Relaxed surfaces of Co3Pt7 (P4/mmm)

Miller indices refer to the conventional cell with roughly a = 2.7 Å, c = 18.7 Å. A slab's termination, or an adsorbate's site, needn't be the most stable one. Unless it was free, the lattice is the bulk crystal's, which may come from another functional.

A (105) slab (15 Co and 35 Pt atoms, net moment 43.6 μB), relaxed in r2SCAN+rVV10:
50
Lattice="2.7071 0 0 0 23.3815 0 0 0 23.2448" pbc="T T F"
Pt 0 1.556 7.205
Pt 0 6.095 7.156
Pt 1.354 8.528 7.182
Pt 0 10.952 7.244
Pt 0 15.467 7.203
Pt 1.354 17.944 7.233
Pt 1.354 22.455 7.167
Co 1.354 3.776 7.282
Co 1.354 13.172 7.349
Co 0 20.165 7.311
Co 1.354 2.245 9.349
Pt 0 4.495 9.327
Pt 1.354 6.988 9.436
Co 1.354 11.663 9.386
Pt 0 13.909 9.395
Co 0 18.643 9.371
Pt 1.354 20.894 9.364
Pt 0 0.007 9.466
Pt 0 9.447 9.536
Pt 1.354 16.412 9.504
Pt 0 2.942 11.508
Pt 1.354 19.347 11.533
Co 1.354 0.724 11.569
Pt 1.354 5.422 11.622
Pt 0 12.356 11.558
Co 0 17.113 11.622
Pt 0 7.903 11.736
Co 1.354 10.121 11.676
Pt 1.354 14.879 11.712
Pt 0 21.87 11.686
Pt 0 1.398 13.709
Pt 1.354 17.814 13.741
Pt 1.354 3.857 13.809
Pt 0 10.837 13.779
Pt 0 20.317 13.85
Pt 0 6.35 13.918
Co 1.354 8.599 13.896
Pt 1.354 13.332 13.881
Co 0 15.583 13.874
Co 1.354 22.563 13.858
Co 0 14.061 15.934
Co 1.354 21.054 15.896
Co 1.354 7.068 15.963
Pt 0 9.288 16.04
Pt 1.354 16.282 16.011
Pt 0 18.759 16.042
Pt 0 23.274 16.001
Pt 1.354 2.316 16.063
Pt 0 4.749 16.089
Pt 1.354 11.771 16.078

A (001) slab (3 Co and 7 Pt atoms, net moment 8.6 μB), relaxed in r2SCAN+rVV10 with the first 4 atoms held:
10
Lattice="2.7071 0 0 0 2.7071 0 0 0 31.1835" pbc="T T F"
Pt 1.354 1.354 12.754
Pt 0 0 14.829
Co 1.354 1.354 16.61
Pt 0 0 18.397
Pt 0 0 7.125
Co 1.354 1.354 8.862
Pt 0 0 10.68
Pt 1.354 1.354 20.496
Co 0 0 22.321
Pt 1.354 1.354 24.056

A (110) slab (18 Co and 42 Pt atoms, net moment 51.7 μB), relaxed in r2SCAN+rVV10:
60
Lattice="3.8284 0 0 0 19.0652 0 0 0 23.7911" pbc="T T F"
Pt 1.914 1.792 7.141
Pt 0 3.893 7.134
Pt 0 7.499 7.133
Pt 1.914 9.533 7.082
Pt 0 11.567 7.133
Pt 0 15.172 7.134
Pt 1.914 17.274 7.141
Co 0 0 7.202
Co 1.914 5.688 7.195
Co 1.914 13.377 7.195
Co 1.914 0 9.033
Pt 0 1.793 9.032
Pt 1.914 3.894 9.026
Co 0 5.681 9.021
Pt 1.914 7.461 9.021
Pt 0 9.533 8.997
Pt 1.914 11.604 9.021
Co 0 13.385 9.021
Pt 1.914 15.171 9.026
Pt 0 17.272 9.032
Pt 1.914 1.789 10.942
Pt 0 3.898 10.94
Pt 0 7.473 10.933
Pt 1.914 9.533 10.927
Pt 0 11.592 10.933
Pt 0 15.168 10.94
Pt 1.914 17.277 10.942
Co 0 0 10.953
Co 1.914 5.686 10.965
Co 1.914 13.379 10.965
Co 1.914 0 12.838
Pt 0 1.789 12.849
Co 0 5.686 12.826
Co 0 13.379 12.826
Pt 0 17.277 12.849
Pt 1.914 3.898 12.851
Pt 1.914 7.473 12.858
Pt 0 9.533 12.864
Pt 1.914 11.592 12.858
Pt 1.914 15.168 12.851
Co 0 0 14.758
Pt 1.914 1.793 14.759
Pt 0 3.894 14.765
Co 1.914 5.681 14.77
Pt 0 7.461 14.77
Pt 1.914 9.533 14.795
Pt 0 11.604 14.77
Co 1.914 13.385 14.77
Pt 0 15.171 14.765
Pt 1.914 17.272 14.759
Co 1.914 0 16.589
Pt 0 1.792 16.65
Co 0 5.688 16.596
Co 0 13.377 16.596
Pt 0 17.274 16.65
Pt 1.914 3.893 16.657
Pt 1.914 7.499 16.659
Pt 0 9.533 16.709
Pt 1.914 11.567 16.659
Pt 1.914 15.172 16.657

A (106) slab (15 Co and 35 Pt atoms, net moment 43.7 μB), relaxed in r2SCAN+rVV10 with the first 18 atoms held:
50
Lattice="2.7071 0 0 0 25.0461 0 0 0 24.1907" pbc="T T F"
Pt 0 15.063 10.308
Pt 1.354 17.541 10.641
Co 0 19.779 10.77
Pt 1.354 22.018 10.899
Pt 0 24.495 11.231
Co 1.354 1.687 11.36
Pt 0 3.921 11.485
Pt 1.354 6.378 11.8
Pt 0 8.836 12.116
Co 1.354 11.07 12.241
Pt 0 13.308 12.369
Pt 1.354 15.785 12.702
Co 0 18.024 12.831
Pt 1.354 20.262 12.959
Pt 0 22.74 13.292
Co 1.354 24.978 13.42
Pt 0 2.165 13.545
Pt 1.354 4.623 13.861
Pt 0 3.071 7.159
Co 1.354 5.222 7.342
Pt 0 7.499 7.429
Pt 1.354 9.914 7.649
Pt 0 12.316 7.933
Co 1.354 14.512 8.211
Pt 0 16.805 8.259
Pt 1.354 19.262 8.547
Co 0 21.455 8.793
Pt 1.354 23.729 8.845
Pt 0 1.118 9.105
Co 1.354 3.362 9.311
Pt 0 5.661 9.458
Pt 1.354 8.148 9.759
Pt 0 10.592 10.068
Co 1.354 12.819 10.135
Pt 0 7.095 14.164
Co 1.354 9.33 14.335
Pt 0 11.564 14.412
Pt 1.354 14.058 14.731
Co 0 16.351 14.884
Pt 1.354 18.597 15.083
Pt 0 21.032 15.346
Co 1.354 23.315 15.393
Pt 0 0.462 15.653
Pt 1.354 2.876 15.963
Pt 0 5.304 16.197
Co 1.354 7.609 16.268
Pt 0 9.803 16.529
Pt 1.354 12.25 16.775
Co 0 14.505 16.849
Pt 1.354 16.657 17.034

A (103) slab (15 Co and 35 Pt atoms, net moment 43.2 μB), relaxed in r2SCAN+rVV10:
50
Lattice="2.7071 0 0 0 20.7229 0 0 0 27.2051" pbc="T T F"
Co 1.354 4.453 7.406
Pt 0 2.345 7.663
Pt 1.354 20.702 8.132
Pt 0 10.572 8.268
Pt 1.354 8.228 8.568
Co 0 18.519 8.754
Pt 0 5.888 8.964
Pt 1.354 16.357 9.121
Co 1.354 3.586 9.604
Pt 0 13.956 9.58
Co 1.354 11.758 10.13
Pt 0 1.412 10.211
Pt 1.354 19.673 10.607
Pt 0 9.582 10.727
Pt 1.354 7.135 11.111
Co 0 17.487 11.084
Pt 0 4.706 11.524
Pt 1.354 15.342 11.663
Co 1.354 2.538 12.121
Pt 0 12.886 12.057
Co 1.354 10.71 12.628
Pt 0 0.368 12.673
Pt 1.354 18.625 13.055
Pt 0 8.545 13.173
Pt 1.354 6.118 13.603
Co 0 16.479 13.603
Pt 0 3.691 14.032
Pt 1.354 14.333 14.15
Pt 0 11.867 14.532
Co 1.354 1.526 14.577
Co 1.354 9.697 15.084
Pt 0 20.073 15.148
Pt 1.354 17.617 15.542
Pt 0 7.529 15.681
Pt 1.354 5.101 16.094
Co 0 15.472 16.121
Pt 0 2.654 16.479
Pt 1.354 13.285 16.599
Pt 0 10.824 16.994
Co 1.354 0.478 17.075
Co 1.354 8.649 17.602
Pt 0 19.002 17.626
Pt 1.354 16.602 18.085
Pt 0 6.347 18.241
Co 0 14.44 18.451
Pt 1.354 4.008 18.637
Pt 0 1.664 18.937
Pt 1.354 12.256 19.074
Pt 0 9.891 19.542
Co 1.354 7.782 19.799

A (106) slab (15 Co and 35 Pt atoms, net moment 43.2 μB), relaxed in r2SCAN+rVV10 with the first 19 atoms held:
50
Lattice="2.7071 0 0 0 25.0461 0 0 0 24.2079" pbc="T T F"
Co 0 16.268 10.201
Pt 1.354 18.506 10.33
Pt 0 20.984 10.662
Co 1.354 23.222 10.791
Pt 0 0.41 10.916
Pt 1.354 2.867 11.231
Pt 0 5.325 11.547
Co 1.354 7.559 11.672
Pt 0 9.797 11.8
Pt 1.354 12.274 12.133
Co 0 14.513 12.262
Pt 1.354 16.751 12.39
Pt 0 19.229 12.723
Co 1.354 21.467 12.852
Pt 0 23.7 12.977
Pt 1.354 1.112 13.292
Pt 0 3.569 13.607
Co 1.354 5.803 13.732
Pt 0 8.041 13.861
Pt 1.354 6.512 7.183
Pt 0 8.881 7.4
Co 1.354 11.041 7.628
Pt 0 13.311 7.733
Pt 1.354 15.771 7.992
Co 0 17.972 8.221
Pt 1.354 20.259 8.285
Pt 0 22.719 8.572
Co 1.354 24.911 8.816
Pt 0 2.154 8.873
Pt 1.354 4.536 9.007
Pt 0 6.998 9.513
Co 1.354 9.248 9.623
Pt 0 11.515 9.749
Pt 1.354 14.022 10.094
Pt 1.354 10.539 14.178
Co 0 12.779 14.35
Pt 1.354 15.009 14.433
Pt 0 17.516 14.763
Co 1.354 19.827 14.892
Pt 0 22.068 15.121
Pt 1.354 24.46 15.4
Pt 0 1.816 15.656
Co 1.354 4.11 15.71
Pt 0 6.303 15.949
Pt 1.354 8.77 16.22
Co 0 11.051 16.296
Pt 1.354 13.249 16.55
Pt 0 15.701 16.79
Co 1.354 17.954 16.887
Pt 0 20.1 17.048

A (107) slab (18 Co and 42 Pt atoms, net moment 52.4 μB), relaxed in r2SCAN+rVV10 with the first 26 atoms held:
60
Lattice="2.7071 0 0 0 26.8808 0 0 0 27.1385" pbc="T T F"
Co 0 9.705 11.25
Pt 1.354 23.146 11.25
Pt 1.354 11.927 11.55
Pt 0 25.572 11.753
Co 1.354 0.909 12.049
Pt 0 14.372 12.072
Pt 0 3.13 12.348
Co 1.354 16.594 12.371
Pt 0 18.811 12.667
Pt 1.354 5.575 12.87
Co 0 7.797 13.17
Pt 1.354 21.237 13.17
Pt 1.354 10.019 13.47
Pt 0 23.663 13.673
Pt 0 12.464 13.992
Co 1.354 25.881 13.969
Pt 0 1.222 14.268
Co 1.354 14.685 14.291
Pt 0 16.903 14.587
Pt 1.354 3.667 14.79
Co 0 5.888 15.09
Pt 1.354 19.329 15.09
Pt 1.354 8.11 15.39
Pt 0 21.755 15.593
Pt 0 10.555 15.912
Co 1.354 23.973 15.889
Pt 1.354 11.424 7.175
Co 0 13.565 7.52
Pt 1.354 15.809 7.766
Pt 0 18.226 8.2
Co 1.354 20.388 8.628
Pt 0 22.673 8.863
Pt 1.354 9.412 9.057
Co 0 11.59 9.338
Pt 1.354 25.07 9.294
Pt 1.354 13.848 9.67
Pt 0 0.57 9.79
Co 1.354 2.742 10.213
Pt 0 16.3 10.175
Pt 0 5.022 10.448
Co 1.354 18.513 10.419
Pt 0 20.721 10.767
Pt 1.354 7.443 10.872
Co 1.354 12.771 16.243
Pt 0 26.233 16.268
Pt 0 14.978 16.488
Pt 1.354 1.771 16.69
Co 0 4.041 16.931
Pt 1.354 17.382 16.986
Pt 1.354 6.212 17.335
Pt 0 19.824 17.47
Pt 0 8.639 17.815
Co 1.354 22.088 17.802
Co 1.354 10.915 18.052
Pt 0 24.263 18.085
Pt 0 13.085 18.48
Pt 1.354 15.452 18.953
Pt 0 17.838 19.368
Co 1.354 20.099 19.611
Pt 0 22.239 19.963

A (102) slab (12 Co and 28 Pt atoms, net moment 34.8 μB), relaxed in r2SCAN+rVV10 with the first 16 atoms held:
40
Lattice="2.7071 0 0 0 19.8191 0 0 0 24.388" pbc="T T F"
Pt 0 11.166 10.281
Pt 1.354 16.99 10.528
Pt 0 3.002 10.777
Pt 1.354 8.8 11.016
Pt 0 14.599 11.256
Pt 1.354 0.61 11.504
Pt 0 6.434 11.751
Co 1.354 12.51 12.07
Co 0 18.34 12.318
Co 1.354 4.351 12.567
Pt 0 10.427 12.885
Pt 1.354 16.251 13.132
Pt 0 2.262 13.381
Pt 1.354 8.061 13.62
Pt 0 13.859 13.86
Pt 1.354 19.69 14.109
Co 0 19.663 7.414
Co 1.354 5.752 7.652
Pt 0 11.847 7.739
Pt 1.354 17.608 7.895
Pt 0 3.703 8.14
Pt 1.354 9.554 8.343
Pt 0 15.325 8.66
Pt 1.354 1.41 8.835
Pt 0 7.305 9.075
Co 1.354 13.236 9.46
Co 0 19.066 9.712
Co 1.354 5.097 9.95
Pt 0 5.701 14.303
Co 1.354 11.774 14.676
Co 0 17.606 14.959
Co 1.354 3.627 15.163
Pt 0 9.574 15.567
Pt 1.354 15.506 15.725
Pt 0 1.578 15.982
Pt 1.354 7.312 16.275
Pt 0 13.219 16.489
Pt 1.354 19.054 16.645
Pt 0 5.023 16.863
Co 1.354 11.157 16.967

A (100) slab (12 Co and 28 Pt atoms, net moment 34.6 μB), relaxed in r2SCAN+rVV10 with the first 20 atoms held:
40
Lattice="2.7071 0 0 0 19.0652 0 0 0 26.402" pbc="T T F"
Pt 1.354 1.787 11.171
Co 1.354 5.676 11.171
Pt 1.354 9.533 11.171
Co 1.354 13.389 11.171
Pt 1.354 17.278 11.171
Co 0 0 12.524
Pt 0 3.889 12.524
Pt 0 7.457 12.524
Pt 0 11.608 12.524
Pt 0 15.176 12.524
Pt 1.354 1.787 13.878
Co 1.354 5.676 13.878
Pt 1.354 9.533 13.878
Co 1.354 13.389 13.878
Pt 1.354 17.278 13.878
Co 0 0 15.231
Pt 0 3.889 15.231
Pt 0 7.457 15.231
Pt 0 11.608 15.231
Pt 0 15.176 15.231
Co 0 18.997 7.438
Pt 1.354 1.798 8.439
Pt 1.354 17.147 8.477
Co 1.354 5.717 8.776
Pt 0 3.829 9.729
Pt 0 7.535 9.825
Pt 0 15.154 9.82
Co 0 19.047 9.81
Pt 0 11.601 9.908
Co 1.354 5.745 16.515
Pt 1.354 9.456 16.503
Pt 1.354 1.832 16.594
Co 1.354 13.332 16.585
Pt 1.354 17.243 16.586
Pt 0 3.942 17.882
Pt 0 15.177 17.926
Pt 0 11.298 18.057
Pt 0 6.571 18.531
Pt 1.354 8.839 18.945
Co 1.354 13.257 18.908

A (108) slab (18 Co and 42 Pt atoms, net moment 52.7 μB), relaxed in r2SCAN+rVV10 with the first 30 atoms held:
60
Lattice="2.7071 0 0 0 28.8531 0 0 0 27.847" pbc="T T F"
Co 1.354 28.557 11.346
Pt 0 19.557 11.366
Pt 1.354 10.731 11.582
Pt 0 1.9 11.793
Pt 1.354 21.944 12.029
Pt 0 13.136 12.265
Pt 1.354 4.305 12.476
Co 1.354 15.332 12.712
Pt 0 24.332 12.692
Co 0 6.502 12.923
Co 1.354 26.525 13.135
Pt 0 17.525 13.155
Pt 1.354 8.699 13.371
Pt 0 28.721 13.582
Pt 1.354 19.913 13.818
Pt 0 11.104 14.054
Pt 1.354 2.273 14.265
Co 1.354 13.3 14.501
Pt 0 22.3 14.481
Co 0 4.47 14.712
Pt 0 15.493 14.943
Co 1.354 24.493 14.924
Pt 1.354 6.667 15.159
Pt 0 26.689 15.371
Pt 1.354 17.881 15.607
Pt 0 9.072 15.843
Pt 1.354 0.241 16.054
Co 1.354 11.268 16.289
Pt 0 20.268 16.27
Co 0 2.438 16.501
Pt 1.354 10.531 7.176
Co 0 12.64 7.67
Pt 1.354 14.862 8.064
Pt 0 17.245 8.657
Pt 1.354 8.378 8.929
Co 1.354 19.379 9.214
Co 0 10.54 9.345
Pt 0 21.647 9.616
Pt 1.354 12.774 9.834
Pt 1.354 24.015 10.218
Pt 0 15.187 10.5
Pt 1.354 6.349 10.71
Co 1.354 17.377 10.89
Pt 0 26.378 10.866
Co 0 8.497 11.126
Pt 0 13.449 16.711
Co 1.354 22.499 16.725
Pt 1.354 4.61 16.967
Pt 0 24.647 17.139
Pt 1.354 15.812 17.369
Pt 0 7.021 17.605
Co 1.354 9.275 18
Pt 0 18.215 18.014
Co 1.354 20.453 18.506
Pt 0 11.416 18.552
Pt 0 22.614 18.922
Pt 1.354 13.747 19.197
Pt 0 16.101 19.774
Co 1.354 18.34 20.17
Pt 0 20.447 20.671

A (109) slab (21 Co and 49 Pt atoms, net moment 61.2 μB), relaxed in r2SCAN+rVV10 with the first 43 atoms held:
70
Lattice="2.7071 0 0 0 30.9368 0 0 0 30.0818" pbc="T T F"
Pt 1.354 9.653 11.593
Pt 0 25.299 11.82
Pt 0 18.477 11.888
Pt 1.354 3.186 12.115
Pt 0 12.014 12.415
Co 1.354 27.462 12.389
Co 0 5.353 12.688
Pt 1.354 20.822 12.688
Co 1.354 14.181 12.988
Pt 0 29.63 12.962
Pt 1.354 7.521 13.262
Pt 0 23.167 13.489
Pt 0 16.345 13.556
Pt 1.354 1.054 13.783
Pt 0 9.882 14.083
Co 1.354 25.33 14.057
Co 0 3.221 14.357
Pt 1.354 18.69 14.357
Pt 0 27.498 14.63
Co 1.354 12.049 14.656
Pt 1.354 5.389 14.93
Pt 0 14.213 15.225
Pt 0 21.035 15.157
Pt 1.354 29.859 15.451
Co 1.354 23.198 15.726
Pt 0 7.75 15.751
Co 0 1.089 16.025
Pt 1.354 16.558 16.025
Co 1.354 9.917 16.324
Pt 0 25.366 16.299
Pt 1.354 3.257 16.598
Pt 0 18.903 16.825
Pt 0 12.081 16.893
Pt 1.354 27.727 17.12
Pt 0 5.618 17.419
Co 1.354 21.067 17.394
Pt 1.354 14.426 17.693
Co 0 29.894 17.693
Co 1.354 7.785 17.993
Pt 0 23.234 17.967
Pt 1.354 1.125 18.267
Pt 0 16.771 18.493
Pt 0 9.949 18.561
Pt 1.354 9.698 7.181
Co 0 11.775 7.797
Pt 1.354 13.972 8.317
Pt 1.354 7.462 8.805
Pt 0 16.315 9.048
Co 0 9.595 9.35
Co 1.354 18.411 9.731
Pt 1.354 11.794 9.967
Pt 0 20.656 10.257
Pt 1.354 5.33 10.467
Pt 0 14.165 10.771
Co 0 7.456 11.006
Pt 1.354 22.982 11.001
Co 1.354 16.332 11.29
Pt 0 3.484 19.067
Co 1.354 18.966 19.079
Pt 1.354 12.265 19.34
Co 1.354 5.715 19.584
Pt 0 21.091 19.617
Pt 0 14.621 20.119
Pt 0 7.815 20.267
Co 1.354 16.825 20.732
Pt 1.354 10.107 21.054
Pt 0 18.957 21.28
Pt 0 12.422 21.765
Co 1.354 14.638 22.279
Pt 0 16.711 22.898
